Relaxed structures from a DFT study of B in place of Ga at the 180° domain wall on (10-10) in wurtzite GaN

They can include metastable forms and reference structures, such as a clean host or a free molecule. Learned potentials proposed many of the starting structures, and made any amorphous part.

The defect with the wall at one place (BGa107N108), relaxed in r2SCAN+rVV10:
216
Lattice="10.3488 0 0 0 9.5308 0 0.0003 1.5883 24.8542" pbc="T T T"
N 2.856 2.296 0.973
Ga 4.837 2.295 0.983
N 8.032 2.296 0.977
Ga 10.012 2.296 0.99
N 2.856 5.47 0.973
Ga 4.837 5.471 0.983
N 8.032 5.471 0.977
Ga 10.012 5.47 0.989
N 2.856 8.649 0.972
Ga 4.837 8.649 0.981
N 8.032 8.649 0.975
Ga 10.012 8.649 0.986
N 0.289 0.706 1.88
Ga 2.232 0.707 1.858
N 5.464 0.706 1.872
Ga 7.407 0.706 1.86
N 0.289 3.883 1.887
Ga 2.231 3.883 1.862
N 5.464 3.883 1.875
Ga 7.407 3.883 1.863
N 0.289 7.06 1.879
Ga 2.232 7.06 1.857
N 5.464 7.06 1.871
Ga 7.406 7.06 1.859
N 2.868 0.706 3.704
Ga 4.815 0.706 3.712
N 8.043 0.706 3.706
Ga 9.989 0.705 3.721
N 2.866 3.883 3.709
Ga 4.815 3.883 3.716
N 8.043 3.883 3.71
Ga 9.99 3.883 3.732
N 2.867 7.06 3.703
Ga 4.815 7.06 3.712
N 8.042 7.06 3.705
Ga 9.989 7.061 3.721
N 0.281 2.289 4.646
Ga 2.233 2.292 4.627
N 5.457 2.293 4.626
Ga 7.41 2.293 4.627
N 0.281 5.478 4.645
Ga 2.233 5.475 4.627
N 5.457 5.473 4.626
Ga 7.41 5.473 4.627
N 0.281 8.649 4.64
Ga 2.233 8.649 4.623
N 5.457 8.649 4.623
Ga 7.408 8.649 4.625
N 2.868 2.289 6.466
Ga 4.82 2.292 6.464
N 8.047 2.29 6.466
Ga 9.997 2.282 6.491
N 2.868 5.477 6.466
Ga 4.82 5.475 6.464
N 8.047 5.476 6.466
Ga 9.996 5.485 6.491
N 2.871 8.649 6.459
Ga 4.821 8.649 6.461
N 8.044 8.649 6.463
Ga 9.993 8.649 6.482
N 0.282 0.687 7.432
Ga 2.233 0.699 7.388
N 5.457 0.704 7.381
Ga 7.409 0.703 7.387
N 0.284 3.883 7.386
Ga 2.233 3.883 7.376
N 5.46 3.883 7.373
Ga 7.41 3.883 7.378
N 0.282 7.08 7.432
Ga 2.233 7.068 7.388
N 5.457 7.063 7.381
Ga 7.409 7.064 7.387
N 2.866 0.684 9.226
Ga 4.831 0.691 9.223
N 8.055 0.708 9.219
N 2.879 3.883 9.209
Ga 4.828 3.883 9.21
N 8.047 3.883 9.215
Ga 9.998 3.884 9.223
N 2.866 7.083 9.226
Ga 4.83 7.076 9.223
N 8.055 7.059 9.219
Ga 9.998 0.681 9.289
Ga 9.998 7.086 9.289
N 0.299 2.296 10.126
Ga 2.241 2.293 10.114
N 5.457 2.292 10.121
Ga 7.404 2.294 10.124
N 0.299 5.47 10.126
Ga 2.241 5.474 10.114
N 5.457 5.474 10.121
Ga 7.404 5.473 10.124
N 5.518 8.649 10.134
Ga 2.183 8.649 10.166
Ga 7.479 8.649 10.158
N 0.205 8.649 10.384
N 2.932 8.649 11.947
Ga 10.006 2.238 11.953
N 2.876 2.275 11.958
Ga 4.832 2.278 11.968
N 8.072 2.295 11.955
N 2.876 5.492 11.958
Ga 4.832 5.489 11.968
N 8.073 5.471 11.955
Ga 10.007 5.529 11.954
Ga 4.856 8.649 11.96
N 8.34 8.649 11.958
B 10.001 8.649 11.957
N 0.197 7.289 12.711
N 0.197 10.008 12.711
N 0.275 3.883 12.817
Ga 2.258 3.883 12.824
N 5.447 3.883 12.83
Ga 7.436 3.883 12.834
Ga 2.205 7.102 12.791
N 5.527 7.073 12.815
Ga 7.526 7.094 12.83
Ga 2.205 10.196 12.791
N 5.526 10.224 12.815
Ga 7.526 10.204 12.83
Ga 0.286 7.107 14.704
N 2.266 7.061 14.729
Ga 0.286 10.19 14.704
N 2.266 10.237 14.729
Ga 0.336 3.883 14.76
N 2.315 3.883 14.763
Ga 5.5 3.883 14.772
N 7.479 3.883 14.775
Ga 5.532 7.064 14.756
N 7.505 7.067 14.775
Ga 5.532 10.233 14.756
N 7.505 10.23 14.775
Ga 2.927 2.281 15.622
N 4.873 2.282 15.644
Ga 8.115 2.296 15.646
N 10.055 2.275 15.614
Ga 2.927 5.485 15.622
N 4.873 5.484 15.644
Ga 8.115 5.471 15.646
N 10.055 5.492 15.614
Ga 2.918 8.649 15.613
N 4.868 8.649 15.64
Ga 8.11 8.649 15.671
N 10.042 8.649 15.67
Ga 0.355 2.284 17.467
N 2.3 2.29 17.472
Ga 5.525 2.292 17.486
N 7.475 2.293 17.488
Ga 0.354 5.482 17.467
N 2.3 5.476 17.472
Ga 5.525 5.475 17.486
N 7.474 5.473 17.488
Ga 0.358 8.649 17.492
N 2.304 8.649 17.471
Ga 5.517 8.649 17.487
N 7.464 8.649 17.502
Ga 2.934 3.883 18.385
N 4.886 3.883 18.397
Ga 8.113 3.883 18.399
N 10.066 3.883 18.378
Ga 2.936 7.061 18.394
N 4.886 7.06 18.404
Ga 8.11 7.059 18.407
N 10.061 7.059 18.401
Ga 2.936 10.236 18.394
N 4.886 10.237 18.404
Ga 8.11 10.238 18.407
N 10.062 10.238 18.402
Ga 0.351 3.883 20.228
N 2.302 3.883 20.229
Ga 5.525 3.883 20.238
N 7.478 3.883 20.239
Ga 0.351 7.059 20.241
N 2.302 7.061 20.235
Ga 5.525 7.06 20.244
N 7.476 7.059 20.246
Ga 0.351 10.238 20.242
N 2.302 10.236 20.236
Ga 5.525 10.237 20.244
N 7.477 10.238 20.246
Ga 2.943 2.296 21.147
Ga 2.943 5.47 21.147
N 4.891 2.296 21.16
Ga 8.119 2.296 21.154
N 10.067 2.298 21.157
N 4.891 5.47 21.16
Ga 8.119 5.47 21.154
N 10.067 5.468 21.157
Ga 2.944 8.648 21.15
N 4.891 8.648 21.162
Ga 8.119 8.648 21.156
N 10.066 8.648 21.161
Ga 0.354 2.297 23.006
N 2.296 2.296 22.989
Ga 5.528 2.296 23.007
N 7.471 2.296 22.995
Ga 0.354 5.47 23.006
N 2.296 5.471 22.988
Ga 5.528 5.471 23.007
N 7.471 5.471 22.995
Ga 0.354 8.648 23.009
N 2.296 8.648 22.991
Ga 5.528 8.648 23.009
N 7.471 8.648 22.996
Ga 2.923 3.884 23.881
N 4.903 3.883 23.892
Ga 8.098 3.883 23.887
N 10.079 3.883 23.896
Ga 2.923 7.059 23.881
N 4.903 7.059 23.892
Ga 8.098 7.059 23.886
N 10.079 7.058 23.895
Ga 2.923 10.238 23.881
N 4.903 10.238 23.891
Ga 8.098 10.238 23.885
N 10.079 10.238 23.893

The defect with the wall at one place (BGa107N108), relaxed in r2SCAN+rVV10:
216
Lattice="10.3488 0 0 0 9.5308 0 0.0003 1.5883 24.8542" pbc="T T T"
N 2.853 2.296 0.975
Ga 4.833 2.296 0.985
N 8.029 2.296 0.976
Ga 10.008 2.296 0.989
N 2.852 5.471 0.974
Ga 4.833 5.471 0.984
N 8.029 5.471 0.975
Ga 10.008 5.47 0.988
N 2.853 8.649 0.973
Ga 4.833 8.649 0.983
N 8.029 8.649 0.974
Ga 10.008 8.649 0.985
N 0.286 0.706 1.879
Ga 2.228 0.707 1.859
N 5.461 0.706 1.873
Ga 7.403 0.706 1.858
N 0.285 3.883 1.886
Ga 2.228 3.883 1.862
N 5.461 3.883 1.876
Ga 7.404 3.883 1.862
N 0.286 7.061 1.878
Ga 2.228 7.06 1.858
N 5.461 7.06 1.872
Ga 7.403 7.06 1.858
N 2.865 0.706 3.704
Ga 4.812 0.706 3.712
N 8.04 0.706 3.704
Ga 9.986 0.705 3.72
N 2.863 3.883 3.71
Ga 4.812 3.883 3.716
N 8.04 3.883 3.709
Ga 9.987 3.883 3.731
N 2.864 7.06 3.704
Ga 4.812 7.06 3.712
N 8.04 7.061 3.704
Ga 9.986 7.061 3.719
N 0.279 2.288 4.644
Ga 2.23 2.292 4.627
N 5.454 2.293 4.627
Ga 7.407 2.293 4.625
N 0.279 5.478 4.644
Ga 2.23 5.475 4.627
N 5.454 5.473 4.626
Ga 7.407 5.474 4.625
N 0.279 8.649 4.639
Ga 2.23 8.649 4.624
N 5.454 8.649 4.624
Ga 7.406 8.649 4.623
N 2.865 2.289 6.467
Ga 4.817 2.292 6.464
N 8.044 2.29 6.463
Ga 9.994 2.281 6.489
N 2.865 5.477 6.467
Ga 4.817 5.475 6.464
N 8.044 5.476 6.463
Ga 9.994 5.485 6.489
N 2.868 8.649 6.459
Ga 4.818 8.649 6.46
N 8.041 8.649 6.461
Ga 9.99 8.649 6.48
N 0.28 0.686 7.431
Ga 2.231 0.699 7.389
N 5.455 0.704 7.383
Ga 7.407 0.703 7.384
N 0.282 3.883 7.383
Ga 2.231 3.883 7.377
N 5.457 3.883 7.373
Ga 7.407 3.883 7.374
N 0.28 7.08 7.432
Ga 2.231 7.068 7.39
N 5.455 7.063 7.383
Ga 7.407 7.064 7.384
N 2.862 0.684 9.227
Ga 4.826 0.69 9.222
N 8.052 0.709 9.214
N 2.875 3.883 9.21
Ga 4.822 3.883 9.209
N 8.043 3.883 9.209
Ga 9.994 3.883 9.216
N 2.862 7.083 9.227
Ga 4.826 7.076 9.222
N 8.052 7.058 9.214
Ga 9.995 0.681 9.286
Ga 9.995 7.086 9.286
N 0.295 2.297 10.122
Ga 2.24 2.292 10.123
N 5.453 2.292 10.123
Ga 7.404 2.295 10.122
N 0.295 5.469 10.122
Ga 2.24 5.474 10.123
N 5.453 5.474 10.123
Ga 7.404 5.471 10.122
N 5.517 8.649 10.138
Ga 2.185 8.649 10.174
Ga 7.482 8.649 10.158
N 0.201 8.649 10.387
Ga 10 2.242 11.941
Ga 10 5.524 11.941
B 10.001 8.649 11.946
N 2.862 2.274 11.964
Ga 4.828 2.279 11.962
N 8.056 2.296 11.951
N 2.862 5.492 11.964
Ga 4.828 5.487 11.963
N 8.056 5.47 11.951
N 2.918 8.649 11.952
Ga 4.849 8.649 11.955
N 8.326 8.649 11.952
N 0.202 7.283 12.728
N 0.202 10.014 12.728
N 0.282 3.883 12.842
Ga 2.18 7.105 12.829
Ga 7.484 7.091 12.84
Ga 2.18 10.192 12.829
Ga 7.484 10.206 12.84
Ga 2.231 3.883 12.853
N 5.457 3.883 12.86
Ga 7.409 3.883 12.856
N 5.52 7.074 12.855
N 5.52 10.224 12.855
Ga 9.998 7.108 14.64
Ga 9.998 10.189 14.64
N 2.886 3.883 14.687
Ga 4.825 3.883 14.705
N 8.056 3.883 14.693
Ga 9.997 3.883 14.684
N 2.876 7.066 14.659
Ga 4.83 7.064 14.685
N 8.063 7.067 14.694
N 2.876 10.231 14.659
Ga 4.829 10.233 14.685
N 8.063 10.23 14.694
N 0.278 2.267 15.523
N 0.278 5.499 15.523
Ga 2.258 2.287 15.554
N 5.447 2.289 15.578
Ga 7.43 2.289 15.571
Ga 2.258 5.479 15.553
N 5.447 5.478 15.578
Ga 7.43 5.477 15.571
N 0.287 8.649 15.578
Ga 2.263 8.649 15.571
N 5.44 8.649 15.585
Ga 7.422 8.649 15.58
Ga 0.329 2.284 17.488
N 2.309 2.292 17.499
Ga 5.509 2.293 17.522
N 7.488 2.293 17.515
Ga 0.329 5.483 17.488
N 2.309 5.474 17.499
Ga 5.509 5.473 17.522
N 7.488 5.473 17.515
Ga 0.336 8.649 17.517
N 2.318 8.649 17.514
Ga 5.503 8.649 17.528
N 7.483 8.649 17.521
Ga 2.934 3.883 18.381
N 4.878 3.883 18.407
Ga 8.117 3.883 18.39
N 10.06 3.883 18.378
Ga 2.938 7.057 18.392
N 4.879 7.058 18.414
Ga 8.114 7.06 18.397
N 10.056 7.059 18.403
Ga 2.938 10.24 18.393
N 4.879 10.239 18.414
Ga 8.114 10.237 18.397
N 10.056 10.238 18.403
Ga 0.355 3.883 20.232
N 2.302 3.883 20.231
Ga 5.529 3.883 20.248
N 7.478 3.883 20.237
Ga 0.355 7.058 20.247
N 2.302 7.059 20.239
N 7.477 7.06 20.243
Ga 0.355 10.239 20.247
N 2.302 10.238 20.239
N 7.478 10.237 20.244
Ga 5.529 7.059 20.254
Ga 5.529 10.238 20.255
Ga 2.941 2.297 21.148
Ga 2.941 5.47 21.148
N 4.89 2.296 21.163
Ga 8.117 2.296 21.151
N 10.065 2.299 21.156
N 4.89 5.47 21.163
Ga 8.117 5.47 21.151
N 10.065 5.468 21.156
Ga 2.942 8.648 21.15
N 4.89 8.648 21.165
Ga 8.117 8.648 21.153
N 10.065 8.648 21.159
Ga 0.352 2.297 23.007
N 2.294 2.296 22.991
Ga 5.527 2.296 23.011
N 7.469 2.296 22.994
Ga 0.352 5.47 23.007
N 2.294 5.471 22.991
Ga 5.527 5.471 23.011
N 7.469 5.471 22.994
Ga 0.352 8.648 23.009
N 2.294 8.648 22.992
Ga 5.527 8.648 23.012
N 7.469 8.648 22.995
Ga 2.92 3.884 23.883
N 4.9 3.883 23.894
Ga 8.096 3.884 23.885
N 10.076 3.884 23.895
Ga 2.919 7.059 23.882
N 4.9 7.059 23.893
Ga 8.096 7.059 23.884
N 10.076 7.059 23.894
Ga 2.92 10.238 23.881
N 4.9 10.238 23.892
Ga 8.095 10.238 23.883
N 10.076 10.238 23.892
